Relaxed point defects in HgCd3Te4 (I-42m)

Each is one defect in a periodic cell, named by the atoms that it adds and removes. Nearby atoms may have rearranged, and its site needn't be the most stable one. Unless it was free, the lattice is the bulk crystal's, which may come from another functional.

Sb in place of one Te atom (Cd18Hg6SbTe23, charge +1), relaxed in r2SCAN:
48
Lattice="3.2806 -9.8418 -6.5615 3.2806 9.8418 -6.5615 9.8418 -3.2806 6.5615" pbc="T T T"
Cd 6.566 -3.4 -9.836
Cd 9.626 -0.656 -9.587
Sb 8.756 1.865 -8.864
Te 4.929 -1.595 -8.343
Te 5.034 4.88 -8.269
Te 8.183 -5.006 -8.155
Te 11.631 -1.806 -8.108
Hg 9.892 -3.417 -6.569
Hg 16.355 -3.261 -6.574
Cd 6.62 6.446 -6.529
Cd 6.449 -6.449 -6.422
Cd 6.246 -0.368 -6.242
Te 4.849 -4.62 -5.012
Te 8.262 4.797 -4.959
Te 4.841 8.031 -5.02
Te 8.317 -1.626 -4.928
Te 14.776 -1.605 -4.926
Te 4.917 1.681 -4.929
Te 11.524 1.71 -4.937
Te 11.457 -4.998 -4.838
Te 7.592 -7.979 -4.296
Cd 3.404 -6.479 -3.45
Cd 6.59 -3.205 -3.285
Cd 13.077 -3.202 -3.342
Cd 9.895 0.11 -3.3
Cd 6.575 3.281 -3.277
Cd 9.859 6.386 -3.289
Cd 3.248 0.129 -3.233
Cd 9.681 -6.397 -3.125
Te 11.399 -8.122 -1.655
Te 11.475 -1.589 -1.664
Te 4.839 -1.627 -1.644
Te 1.626 1.71 -1.555
Te 8.228 1.682 -1.611
Te 11.516 4.837 -1.606
Te 8.236 -4.631 -1.497
Hg 6.895 -0.382 -0.31
Hg 6.608 -6.636 -0.201
Hg 12.984 -6.368 -0.124
Hg 13.16 0.04 -0.12
Cd 9.859 -9.797 0.031
Cd 9.91 -3.098 0.147
Cd 9.875 3.271 0.095
Te 11.498 1.563 1.64
Te 11.479 -4.823 1.709
Te 8.179 -1.595 1.814
Cd 9.906 -6.583 3.298
Cd 9.848 0.092 3.381

Sb in place of one Te atom (Cd18Hg6SbTe23, charge +3), loosely relaxed in r2SCAN:
48
Lattice="3.2806 -9.8418 -6.5615 3.2806 9.8418 -6.5615 9.8418 -3.2806 6.5615" pbc="T T T"
Cd 10.132 -0.541 -10.035
Cd 6.6 -3.398 -9.819
Te 4.898 -1.603 -8.409
Te 8.173 -5.06 -8.197
Te 11.55 -1.764 -8.054
Te 4.956 4.791 -8.024
Cd 6.352 -6.47 -6.567
Hg 9.736 -3.428 -6.595
Cd 13.308 -0.19 -6.485
Hg 10.363 2.212 -6.462
Cd 6.725 6.324 -6.414
Cd 6.086 -0.246 -6.342
Te 4.824 -4.557 -5.166
Te 8.304 -1.393 -5.147
Te 11.487 -4.905 -4.952
Te 8.469 4.635 -5.029
Te 4.951 8.022 -4.951
Te 4.84 1.7 -4.879
Te 14.982 -1.726 -4.808
Te 11.873 1.27 -4.47
Te 7.534 -7.781 -4.23
Cd 3.056 -6.066 -3.634
Cd 6.487 -2.879 -3.577
Cd 6.621 3.328 -3.37
Cd 13.046 -3.178 -3.335
Cd 3.191 0.087 -3.253
Cd 9.906 -6.394 -3.228
Cd 9.748 6.371 -3.238
Cd 9.748 -0.038 -3.101
Cd 13.272 3.323 -3.018
Sb 6.059 -6.524 -2.1
Te 8.101 -4.571 -1.836
Te 11.323 -8.199 -1.643
Te 11.279 -1.851 -1.567
Te 4.756 -1.675 -1.649
Te 1.555 1.675 -1.618
Te 8.14 1.694 -1.59
Te 11.47 4.881 -1.559
Hg 12.892 -6.323 -0.282
Hg 6.78 -0.355 -0.337
Hg 12.905 -0.148 -0.051
Hg 0.08 -0.096 -0.021
Cd 9.864 3.233 0.069
Cd 9.683 -3.238 0.357
Te 11.43 -4.928 1.709
Te 11.476 1.599 1.666
Te 8.012 -1.559 1.838
Cd 9.804 0.09 3.323

Sb in place of one Te atom (Cd18Hg6SbTe23, charge +2, atomic moments summing to 0.5 μB), relaxed in r2SCAN:
48
Lattice="3.2806 -9.8418 -6.5615 3.2806 9.8418 -6.5615 9.8418 -3.2806 6.5615" pbc="T T T"
Cd 9.885 -0.619 -9.906
Cd 6.569 -3.405 -9.812
Te 4.927 -1.624 -8.312
Te 8.188 -5.019 -8.156
Te 5.013 4.881 -8.248
Te 11.568 -1.78 -8.095
Cd 6.398 -6.456 -6.505
Hg 9.837 -3.423 -6.537
Cd 6.623 6.456 -6.539
Cd 6.208 -0.386 -6.202
Te 4.872 -4.675 -4.956
Te 14.714 -1.67 -4.951
Te 8.251 4.804 -4.957
Te 4.812 8.045 -5.025
Te 11.452 -4.997 -4.854
Te 8.297 -1.629 -4.909
Te 4.907 1.691 -4.928
Te 11.529 1.694 -4.922
Te 7.612 -7.887 -4.271
Cd 3.237 -6.484 -3.526
Cd 13.049 -3.247 -3.293
Cd 9.888 0.096 -3.292
Cd 6.576 3.266 -3.279
Cd 9.834 6.413 -3.285
Cd 6.602 -3.206 -3.247
Cd 3.272 0.117 -3.237
Cd 9.789 -6.382 -3.044
Sb 5.511 -7.831 -2.345
Te 11.465 -1.594 -1.654
Te 11.448 -8.15 -1.616
Te 4.85 -1.625 -1.632
Te 1.612 1.682 -1.582
Te 8.239 1.686 -1.621
Te 11.483 4.841 -1.617
Te 8.251 -4.648 -1.476
Hg 6.93 -0.382 -0.326
Hg 6.648 -6.631 -0.139
Hg 13.009 -6.384 -0.064
Hg 13.136 0.032 -0.103
Cd 9.849 -9.798 0.019
Cd 9.871 3.262 0.097
Cd 9.923 -3.098 0.172
Te 11.507 1.581 1.644
Te 11.488 -4.832 1.724
Te 8.174 -1.595 1.816
Cd 9.895 -6.565 3.302
Cd 9.857 0.089 3.353
Hg 9.774 -3.268 6.504

Sb in place of one Te atom (Cd48Hg16SbTe63, charge -1), relaxed in r2SCAN:
128
Lattice="13.1224 13.1224 0 -13.1224 13.1224 0 0 13.1224 13.1229" pbc="T T T"
Hg -6.558 6.562 0.002
Hg 0.017 6.569 0.008
Cd -3.276 9.847 0.005
Cd 3.294 9.842 0.001
Cd 9.846 9.845 0.002
Hg -6.568 13.15 0.014
Cd -9.841 16.411 0.035
Cd -3.28 16.414 0
Hg -6.558 19.69 0.009
Hg 0.004 26.245 0.031
Te 1.634 4.928 1.649
Te -1.644 8.206 1.649
Te -4.919 11.477 1.642
Te 1.646 11.473 1.645
Te 8.208 11.479 1.647
Te -1.646 14.764 1.646
Te 4.921 14.766 1.647
Te 11.465 14.781 1.631
Te 1.646 18.039 1.643
Te 8.213 18.038 1.644
Te 4.922 21.326 1.643
Te 1.661 24.582 1.631
Te 4.914 8.203 1.655
Te -8.205 14.754 1.656
Te -4.918 18.033 1.651
Te -1.642 21.33 1.653
Cd -6.553 9.838 3.286
Cd 0.011 9.833 3.291
Cd -3.286 13.126 3.287
Cd 3.286 13.121 3.281
Cd -6.593 16.421 3.296
Cd 0.001 16.406 3.28
Cd 6.574 16.401 3.286
Cd -9.818 19.65 3.301
Cd -3.286 19.689 3.279
Cd 3.278 19.694 3.285
Cd 9.849 19.682 3.292
Cd -6.554 22.96 3.279
Cd -0.001 22.994 3.284
Cd -3.254 26.248 3.278
Cd 3.245 26.275 3.328
Cd 0.041 29.488 3.322
Sb 1.569 27.812 4.847
Te 1.643 8.182 4.923
Te -1.633 11.481 4.917
Te 4.934 11.484 4.919
Te -4.933 14.755 4.919
Te 1.641 14.758 4.922
Te 8.216 14.761 4.922
Te -1.635 18.048 4.918
Te 4.931 18.049 4.916
Te 11.489 18.055 4.908
Te -4.923 21.317 4.924
Te 1.64 21.331 4.923
Te 8.205 21.317 4.921
Te -1.639 24.607 4.935
Te 4.946 24.598 4.905
Te -8.201 18.037 4.957
Hg 3.129 29.359 6.385
Cd 0.043 26.298 6.539
Cd 0.001 13.121 6.565
Hg -3.289 16.405 6.56
Hg 3.286 16.413 6.567
Cd -6.565 19.678 6.553
Cd 0.003 19.695 6.561
Cd 6.568 19.689 6.57
Hg -9.84 22.961 6.561
Hg -3.276 22.977 6.551
Hg 3.282 23.006 6.567
Hg 9.846 22.964 6.575
Cd -6.548 26.252 6.561
Cd 6.53 26.255 6.578
Hg -3.241 29.535 6.569
Cd 0.023 32.766 6.582
Te 1.638 11.483 8.212
Te -1.637 14.757 8.208
Te 4.928 14.757 8.209
Te 1.635 18.049 8.212
Te 8.201 18.044 8.208
Te -4.923 18.051 8.214
Te -8.191 21.317 8.211
Te -1.637 21.325 8.209
Te 4.922 21.322 8.203
Te 11.496 21.309 8.2
Te -4.921 24.608 8.215
Te 1.628 24.608 8.223
Te 8.197 24.607 8.205
Te -1.638 27.872 8.226
Te 4.921 27.912 8.193
Te 1.681 31.149 8.192
Cd -3.272 19.684 9.841
Cd 3.289 19.689 9.848
Cd -6.563 22.97 9.844
Cd 0.013 22.971 9.843
Cd 6.562 22.968 9.843
Cd 9.839 26.238 9.845
Cd -3.279 26.255 9.849
Cd 3.307 26.26 9.809
Cd -6.556 29.533 9.85
Cd 0.022 29.55 9.812
Cd 6.554 29.513 9.83
Cd -3.272 32.805 9.843
Cd 3.271 32.791 9.826
Cd -0.003 36.08 9.845
Cd 0.004 16.401 9.853
Cd -9.841 26.248 9.854
Te 1.65 14.767 11.491
Te -1.638 18.044 11.486
Te 4.918 18.037 11.487
Te -4.911 21.328 11.477
Te 1.652 21.332 11.478
Te 8.21 21.326 11.478
Te -8.197 24.6 11.49
Te -1.64 24.599 11.481
Te 4.92 24.602 11.48
Te 11.485 24.601 11.481
Te -4.912 27.89 11.482
Te 1.654 27.889 11.466
Te 8.207 27.888 11.473
Te -1.634 31.157 11.481
Te 4.927 31.164 11.477
Te 1.652 34.441 11.469
Cd -3.28 16.399 13.116
Hg 6.568 26.246 13.119
Hg 0.012 26.258 13.117
Cd 3.284 29.527 13.116
Hg -0.003 32.818 13.119
Cd 3.277 36.08 13.116

Sb in place of one Te atom (Cd48Hg16SbTe63, atomic moments summing to 0.6 μB), relaxed in r2SCAN:
128
Lattice="13.1224 13.1224 0 -13.1224 13.1224 0 0 13.1224 13.1229" pbc="T T T"
Cd -3.273 3.283 0.012
Hg -6.552 6.582 0.014
Hg 0.009 6.596 0.004
Hg 6.564 6.579 0.007
Cd -3.283 9.845 0.019
Cd 3.284 9.854 0.002
Hg 6.561 13.139 0.01
Hg -6.549 13.159 0
Cd -9.827 16.403 0.009
Cd -3.274 16.411 0.004
Cd 3.278 16.403 0.001
Hg -0.01 19.705 0.003
Hg 0.004 26.243 0.009
Te 1.649 4.924 1.637
Te 4.913 8.209 1.645
Te -4.92 11.471 1.648
Te 1.64 11.475 1.647
Te 8.206 11.48 1.644
Te -8.194 14.753 1.643
Te -4.92 18.035 1.643
Te 1.64 18.04 1.641
Te 1.653 24.557 1.609
Te -1.645 8.196 1.66
Te -1.648 14.76 1.656
Te 4.914 14.765 1.656
Te 11.495 14.762 1.662
Te 8.209 18.025 1.654
Te -1.652 21.33 1.652
Te 4.922 21.315 1.656
Cd 0.013 9.834 3.293
Cd -3.292 13.122 3.29
Cd 3.279 13.119 3.287
Cd -13.076 16.419 3.322
Cd -6.577 16.419 3.288
Cd 0.004 16.405 3.283
Cd 6.572 16.391 3.294
Cd -9.817 19.668 3.29
Cd -3.282 19.678 3.281
Cd 3.272 19.683 3.289
Cd 9.836 19.684 3.29
Cd -6.557 22.963 3.28
Cd 0.003 22.975 3.284
Cd 6.57 22.959 3.291
Cd -3.27 26.239 3.291
Cd 3.243 26.258 3.278
Te 1.646 8.179 4.921
Te -1.631 11.481 4.917
Te 4.932 11.482 4.919
Te -4.933 14.756 4.925
Te 1.643 14.759 4.924
Te 8.214 14.753 4.93
Te -8.195 18.041 4.95
Te -1.632 18.044 4.922
Te 4.931 18.042 4.916
Te 11.488 18.053 4.916
Te -4.93 21.305 4.919
Te 1.646 21.327 4.927
Te 8.206 21.313 4.925
Te -1.649 24.585 4.932
Te 4.938 24.598 4.903
Sb 1.576 27.781 4.854
Hg 3.077 29.462 6.377
Cd 0.011 26.28 6.544
Hg 3.279 9.847 6.56
Hg -3.28 9.86 6.569
Cd 0 13.127 6.564
Hg -3.293 16.415 6.557
Hg 3.284 16.423 6.569
Cd -6.558 19.687 6.576
Cd 0.002 19.697 6.562
Cd 6.562 19.689 6.564
Hg -3.296 22.966 6.563
Hg 3.281 23.018 6.569
Cd -6.555 26.249 6.564
Cd 6.529 26.264 6.576
Hg -3.246 29.532 6.576
Cd 0.012 32.793 6.58
Te 1.635 11.481 8.208
Te -1.642 14.759 8.205
Te 4.924 14.756 8.205
Te -4.921 18.041 8.226
Te 1.63 18.047 8.213
Te 8.198 18.042 8.2
Te -8.195 21.32 8.213
Te -1.641 21.31 8.216
Te 4.92 21.321 8.201
Te 11.48 21.312 8.199
Te -4.928 24.602 8.217
Te 1.62 24.602 8.232
Te 8.185 24.612 8.206
Te -1.642 27.865 8.229
Te 4.882 27.919 8.17
Te 1.662 31.159 8.208
Cd -3.285 13.126 9.838
Cd 0.001 16.396 9.847
Cd 6.561 16.408 9.839
Cd -9.823 19.676 9.846
Cd 3.29 19.681 9.839
Cd 9.839 19.681 9.839
Cd 6.556 22.962 9.842
Cd 13.115 22.958 9.836
Cd -9.839 26.243 9.846
Cd 3.303 26.254 9.823
Cd 0.003 29.54 9.833
Cd 6.542 29.522 9.831
Cd -3.264 19.678 9.86
Cd -6.56 22.965 9.852
Cd -0.006 22.959 9.856
Cd -3.276 26.236 9.859
Te 1.648 14.762 11.483
Te -1.627 18.028 11.5
Te 4.924 18.04 11.48
Te -4.905 21.319 11.486
Te 1.659 21.325 11.478
Te 8.206 21.327 11.472
Te -8.192 24.601 11.482
Te -1.64 24.588 11.5
Te 4.924 24.605 11.482
Te 11.476 24.6 11.474
Te -4.905 27.895 11.47
Te 1.654 27.886 11.471
Te 8.206 27.889 11.481
Te -1.641 31.165 11.48
Te 4.933 31.153 11.496
Te 1.647 34.43 11.46
Cd -9.825 22.94 13.096
Cd 9.84 22.969 13.12
Hg 0.007 26.271 13.121

Na in place of one Cd atom (Cd17Hg6NaTe24, charge +1), relaxed in r2SCAN:
48
Lattice="3.2806 -9.8418 -6.5615 3.2806 9.8418 -6.5615 9.8418 -3.2806 6.5615" pbc="T T T"
Cd 6.745 -3.211 -9.984
Cd 6.391 3.11 -10.025
Te 5.553 -1.007 -8.564
Te 7.569 0.976 -8.528
Te 11.355 -1.607 -8.333
Te 4.938 4.803 -8.281
Te 8.18 -4.795 -8.123
Cd 6.576 -6.548 -6.603
Hg 9.964 -3.295 -6.523
Hg 3.271 3.383 -6.462
Na 6.515 -0.113 -5.872
Te 14.602 -1.566 -5.254
Te 4.985 8.079 -5.278
Te 8.171 -8.164 -4.889
Te 11.57 -4.924 -4.855
Te 8.105 4.947 -4.86
Te 4.968 -5.021 -4.792
Te 11.509 1.497 -4.833
Te 8.426 -1.853 -4.692
Te 4.795 1.838 -4.724
Cd 6.437 -9.961 -3.554
Cd 13.163 -3.104 -3.405
Cd 9.824 -6.497 -3.296
Cd 6.595 -3.292 -3.193
Cd 3.281 0.074 -3.203
Cd 13.134 3.237 -3.24
Cd 9.842 -0.082 -3.091
Cd 6.497 3.322 -3.117
Te 11.512 -8.144 -1.725
Te 4.978 -1.59 -1.666
Te 11.41 4.889 -1.73
Te 8.182 -4.98 -1.557
Te 1.606 1.665 -1.592
Te 8.21 1.671 -1.592
Te 11.603 -1.651 -1.542
Cd 9.69 -9.737 -0.271
Cd 3.399 -3.411 -0.251
Hg 13.04 6.512 -0.096
Cd 9.86 -3.263 -0.032
Hg 6.575 0.036 0.05
Cd 9.854 3.304 0.016
Hg 12.754 -6.972 0.471
Hg 6.896 -6.269 0.547
Te 8.239 -1.627 1.643
Te 11.459 -4.87 1.721
Te 11.476 1.754 1.708
Cd 6.535 -3.214 3.254
Cd 9.91 -0.009 3.259

Na in place of one Cd atom (Cd47Hg16NaTe64, charge -1), relaxed in r2SCAN:
128
Lattice="13.1224 13.1224 0 -13.1224 13.1224 0 0 13.1224 13.1229" pbc="T T T"
Cd -3.271 3.283 0.003
Hg -6.557 6.574 -0.001
Cd 3.283 9.841 -0.001
Cd -9.847 9.854 0.005
Hg 6.564 13.141 -0.001
Hg 0.01 19.695 -0.001
Hg 0 26.256 0.024
Te 1.647 4.939 1.615
Te -1.65 8.204 1.645
Te 4.914 8.202 1.648
Te -4.919 11.47 1.641
Te 1.643 11.479 1.637
Te 8.182 11.474 1.616
Te -8.185 14.769 1.619
Te -1.643 14.763 1.639
Te 4.922 14.775 1.648
Te -4.918 18.037 1.643
Te 1.65 18.041 1.642
Te 8.206 18.041 1.641
Te -1.651 21.308 1.618
Te 4.915 21.329 1.645
Te 1.647 24.597 1.647
Te 11.471 14.777 1.65
Cd 0.005 9.838 3.275
Cd 6.564 9.84 3.279
Cd -3.285 13.124 3.274
Cd 3.287 13.125 3.275
Cd 9.825 13.094 3.261
Cd -9.833 13.163 3.267
Cd -13.08 16.414 3.269
Cd -6.564 16.406 3.281
Cd 0.001 16.408 3.274
Cd 6.577 16.401 3.291
Cd -9.837 19.676 3.283
Cd -3.285 19.69 3.278
Cd 3.273 19.698 3.288
Cd 9.85 19.677 3.289
Cd -0.043 22.963 3.265
Cd 6.552 22.974 3.288
Te -1.68 24.578 4.84
Te 1.642 8.193 4.92
Te -1.633 11.485 4.911
Te 4.938 11.493 4.916
Te -4.928 14.753 4.919
Te 1.642 14.76 4.917
Te 8.219 14.769 4.912
Te 11.489 18.037 4.906
Te -8.172 18.064 4.921
Te -1.633 18.052 4.912
Te 4.93 18.052 4.907
Te -4.943 21.301 4.918
Te 1.638 21.335 4.905
Te 8.199 21.318 4.911
Te 4.913 24.602 4.905
Te 1.685 27.927 4.853
Hg -9.847 16.388 6.512
Hg -3.268 22.995 6.494
Hg -3.283 9.842 6.559
Hg 3.291 9.847 6.558
Cd 0.001 13.126 6.561
Hg -3.286 16.416 6.557
Hg 3.288 16.42 6.561
Cd -6.559 19.687 6.564
Cd -0.005 19.719 6.558
Cd 6.563 19.687 6.558
Hg 3.251 22.992 6.602
Na -0.003 26.249 6.564
Cd 6.533 26.244 6.557
Cd -6.528 26.254 6.559
Hg -3.243 29.514 6.609
Cd 0.009 32.78 6.561
Te 1.638 11.484 8.207
Te -1.641 14.76 8.203
Te 4.93 14.757 8.198
Te -4.924 18.052 8.211
Te 1.628 18.056 8.199
Te 8.182 18.063 8.192
Te -8.195 21.319 8.208
Te -1.643 21.343 8.201
Te 4.938 21.304 8.188
Te 11.492 21.312 8.199
Te -4.911 24.604 8.208
Te 8.192 24.609 8.202
Te 4.918 27.886 8.213
Te 1.65 31.155 8.211
Te 1.684 24.574 8.277
Te -1.675 27.928 8.282
Cd -6.565 16.402 9.833
Cd 0 16.412 9.843
Cd 6.573 16.41 9.831
Cd -9.844 19.676 9.832
Cd -3.266 19.705 9.825
Cd 3.287 19.692 9.829
Cd 9.841 19.676 9.83
Cd -6.548 22.976 9.829
Cd 0.041 22.959 9.846
Cd 6.554 22.958 9.829
Cd -9.834 26.249 9.844
Cd 9.838 26.245 9.843
Cd 0 36.083 9.845
Cd 3.305 26.209 9.859
Cd -3.289 26.279 9.855
Cd -0.026 29.545 9.857
Te 1.645 14.765 11.476
Te -1.648 18.046 11.474
Te 4.921 18.039 11.464
Te -4.911 21.33 11.473
Te 1.651 21.306 11.493
Te 8.209 21.324 11.461
Te -8.201 24.593 11.476
Te -1.642 24.594 11.471
Te 4.949 24.594 11.505
Te 11.483 24.603 11.48
Te -4.937 27.892 11.496
Te 1.662 27.895 11.47
Te 8.21 27.896 11.476
Te -1.642 31.187 11.502
Te 4.924 31.163 11.48
Te 1.656 34.449 11.474
Cd 3.285 16.41 13.115
Hg -0.005 19.693 13.118
Hg 6.562 19.69 13.115
Cd -3.271 22.975 13.114
Cd 9.838 22.964 13.113
Hg -6.56 26.243 13.12
Hg 0.005 26.255 13.093
Cd -3.28 29.53 13.12
Cd 3.28 29.525 13.118

Na in place of one Cd atom (Cd47Hg16NaTe64, atomic moments summing to 0.7 μB), relaxed in r2SCAN:
128
Lattice="13.1224 13.1224 0 -13.1224 13.1224 0 0 13.1224 13.1229" pbc="T T T"
Hg 0.007 0.019 0.012
Cd -3.266 3.285 0
Cd -9.842 9.858 -0.001
Hg -6.566 13.131 -0.001
Te 1.658 4.929 1.619
Te -1.644 8.203 1.642
Te 4.921 8.2 1.638
Te -4.919 11.474 1.638
Te 1.644 11.481 1.632
Te 8.197 11.464 1.619
Te -8.194 14.779 1.623
Te -1.64 14.764 1.635
Te 4.925 14.77 1.644
Te 11.483 14.772 1.647
Te -4.919 18.04 1.633
Te 1.651 18.042 1.639
Te 8.21 18.039 1.636
Te -1.653 21.317 1.622
Te 4.919 21.327 1.639
Te 1.649 24.602 1.641
Cd -3.269 6.557 3.283
Cd 0.011 9.841 3.271
Cd 6.565 9.841 3.273
Cd -6.566 9.852 3.282
Cd -3.281 13.128 3.27
Cd 3.287 13.124 3.273
Cd 9.84 13.099 3.259
Cd -9.837 13.168 3.267
Cd -13.072 16.412 3.27
Cd -6.559 16.41 3.274
Cd 0.002 16.411 3.27
Cd 6.582 16.402 3.286
Cd -9.832 19.678 3.278
Cd -3.283 19.69 3.27
Cd 3.276 19.7 3.283
Cd -0.033 22.973 3.258
Te -1.667 24.579 4.844
Te 1.645 8.191 4.913
Te -1.628 11.485 4.904
Te 4.941 11.491 4.911
Te -4.924 14.755 4.913
Te 1.643 14.761 4.91
Te 8.227 14.763 4.909
Te 4.931 18.047 4.9
Te 11.498 18.035 4.904
Te -8.179 18.053 4.912
Te -1.629 18.055 4.909
Te -4.937 21.302 4.909
Te 1.64 21.339 4.902
Te 8.206 21.32 4.904
Te 4.917 24.609 4.902
Te 1.671 27.906 4.863
Hg -9.854 16.382 6.501
Hg -3.279 16.419 6.548
Hg -3.272 23.002 6.481
Hg -3.275 9.848 6.554
Hg 3.291 9.854 6.551
Cd 0.005 13.129 6.554
Hg 3.288 16.422 6.556
Cd -13.108 19.664 6.558
Cd -6.56 19.686 6.562
Cd -0.002 19.725 6.552
Cd 6.566 19.69 6.551
Hg 3.255 23.007 6.579
Na 0.004 26.245 6.619
Cd 6.545 26.248 6.554
Cd -6.525 26.255 6.555
Hg -3.235 29.517 6.589
Te 1.641 11.484 8.201
Te -1.637 14.762 8.197
Te 4.934 14.758 8.189
Te -4.921 18.044 8.206
Te 1.632 18.057 8.19
Te 8.196 18.054 8.187
Te -8.195 21.322 8.203
Te -1.649 21.342 8.189
Te 4.932 21.314 8.181
Te 11.495 21.311 8.191
Te -4.906 24.603 8.201
Te 8.198 24.607 8.197
Te 4.919 27.882 8.201
Te 1.653 31.15 8.201
Te 1.705 24.546 8.3
Te -1.69 27.938 8.291
Cd 0.003 9.839 9.836
Cd -3.277 13.123 9.835
Cd 3.295 13.131 9.834
Cd -6.564 16.402 9.831
Cd 0.006 16.415 9.833
Cd 6.577 16.414 9.821
Cd -9.838 19.678 9.827
Cd -3.267 19.701 9.823
Cd 3.292 19.696 9.82
Cd 9.844 19.674 9.821
Cd -6.547 22.978 9.826
Cd 6.557 22.957 9.821
Cd -0.022 29.551 9.849
Cd 0.023 22.949 9.85
Cd 3.311 26.222 9.858
Cd -3.295 26.279 9.856
Te 1.65 14.767 11.465
Te -1.644 18.041 11.469
Te 4.927 18.043 11.458
Te -4.91 21.329 11.47
Te 1.658 21.303 11.488
Te 8.211 21.321 11.457
Te -8.197 24.595 11.471
Te -1.642 24.596 11.469
Te 4.951 24.585 11.498
Te 11.491 24.603 11.472
Te -4.937 27.898 11.492
Te 1.661 27.894 11.463
Te 8.215 27.892 11.47
Te -1.644 31.184 11.494
Te 4.927 31.161 11.477
Te 1.66 34.45 11.468
Cd 3.291 16.416 13.103
Hg -6.554 19.701 13.118
Hg 0 19.691 13.118
Hg 6.565 19.693 13.108
Cd -3.273 22.976 13.116
Cd 3.282 22.965 13.119
Cd 9.843 22.965 13.099
Hg 0.006 26.261 13.09
Hg 6.572 26.264 13.121
Cd -3.277 29.533 13.113
Cd 3.284 29.53 13.116
Hg 0.01 32.826 13.119

Sb in place of one Te atom (Cd18Hg6SbTe23, charge +1), relaxed in r2SCAN+rVV10:
48
Lattice="3.2591 -9.7774 -6.5208 3.2591 9.7774 -6.5208 9.7774 -3.2591 6.5208" pbc="T T T"
Cd 6.512 -3.398 -9.775
Cd 9.542 -0.711 -9.518
Sb 8.665 1.808 -8.794
Te 4.919 -1.557 -8.315
Te 5.011 4.854 -8.231
Te 8.124 -4.972 -8.09
Te 11.568 -1.798 -8.045
Hg 9.838 -3.4 -6.513
Hg 16.24 -3.227 -6.539
Cd 6.584 6.416 -6.501
Cd 6.423 -6.427 -6.357
Cd 6.276 -0.319 -6.258
Te 4.823 -4.585 -4.988
Te 4.788 7.96 -5.008
Te 8.283 -1.604 -4.895
Te 14.669 -1.589 -4.898
Te 4.906 1.677 -4.922
Te 11.445 1.708 -4.901
Te 8.204 4.766 -4.939
Te 11.372 -4.994 -4.792
Te 7.544 -7.996 -4.264
Cd 3.387 -6.438 -3.436
Cd 6.545 -3.164 -3.271
Cd 12.968 -3.18 -3.332
Cd 9.833 0.121 -3.258
Cd 6.521 3.277 -3.258
Cd 9.787 6.331 -3.268
Cd 3.241 0.145 -3.227
Cd 9.587 -6.378 -3.095
Te 11.334 -8.055 -1.638
Te 4.809 -1.595 -1.633
Te 11.385 -1.593 -1.641
Te 8.166 1.694 -1.595
Te 11.446 4.801 -1.599
Te 8.154 -4.608 -1.482
Te 1.626 1.701 -1.54
Hg 6.834 -0.341 -0.278
Hg 6.541 -6.619 -0.2
Hg 12.929 -6.294 -0.144
Hg 13.085 0.036 -0.14
Cd 9.797 -9.715 0.031
Cd 9.822 3.25 0.103
Cd 9.816 -3.08 0.16
Te 11.423 1.529 1.624
Te 11.418 -4.782 1.69
Te 8.109 -1.576 1.823
Cd 9.857 -6.529 3.266
Cd 9.783 0.088 3.373

Sb in place of one Te atom (Cd18Hg6SbTe23, charge +3), relaxed in r2SCAN+rVV10:
48
Lattice="3.2591 -9.7774 -6.5208 3.2591 9.7774 -6.5208 9.7774 -3.2591 6.5208" pbc="T T T"
Cd 10.131 -0.556 -9.98
Cd 6.571 -3.377 -9.758
Te 4.864 -1.59 -8.378
Te 8.141 -5.038 -8.162
Te 11.498 -1.767 -7.968
Te 4.919 4.738 -7.961
Cd 6.313 -6.432 -6.545
Hg 9.643 -3.397 -6.539
Hg 3.343 9.656 -6.543
Cd 13.275 -0.222 -6.396
Hg 10.311 2.109 -6.438
Cd 6.69 6.257 -6.366
Cd 6.051 -0.232 -6.32
Te 4.816 -4.506 -5.153
Te 8.265 -1.351 -5.11
Te 8.477 4.577 -5.05
Te 11.417 -4.844 -4.91
Te 4.807 1.711 -4.867
Te 4.946 7.965 -4.917
Te 14.955 -1.724 -4.725
Te 11.816 1.238 -4.413
Te 7.538 -7.747 -4.262
Cd 3.129 -6.026 -3.559
Cd 6.449 -2.837 -3.559
Cd 6.611 3.329 -3.395
Cd 12.952 -3.115 -3.306
Cd 3.155 0.115 -3.253
Cd 9.834 -6.311 -3.192
Cd 9.676 6.321 -3.222
Cd 9.672 -0.007 -3.046
Cd 13.215 3.298 -3.004
Sb 6.015 -6.566 -2.123
Te 7.996 -4.55 -1.812
Te 4.679 -1.673 -1.66
Te 11.216 -8.134 -1.61
Te 1.512 1.673 -1.618
Te 8.059 1.714 -1.559
Te 11.399 4.838 -1.564
Te 11.139 -1.876 -1.547
Hg 6.67 -0.334 -0.351
Hg 12.8 -6.265 -0.287
Hg 12.78 -0.173 -0.073
Cd 9.793 3.228 0.086
Cd 9.53 -3.226 0.387
Te 11.337 -4.873 1.684
Te 11.404 1.589 1.653
Te 7.901 -1.502 1.835
Cd 9.712 0.122 3.304
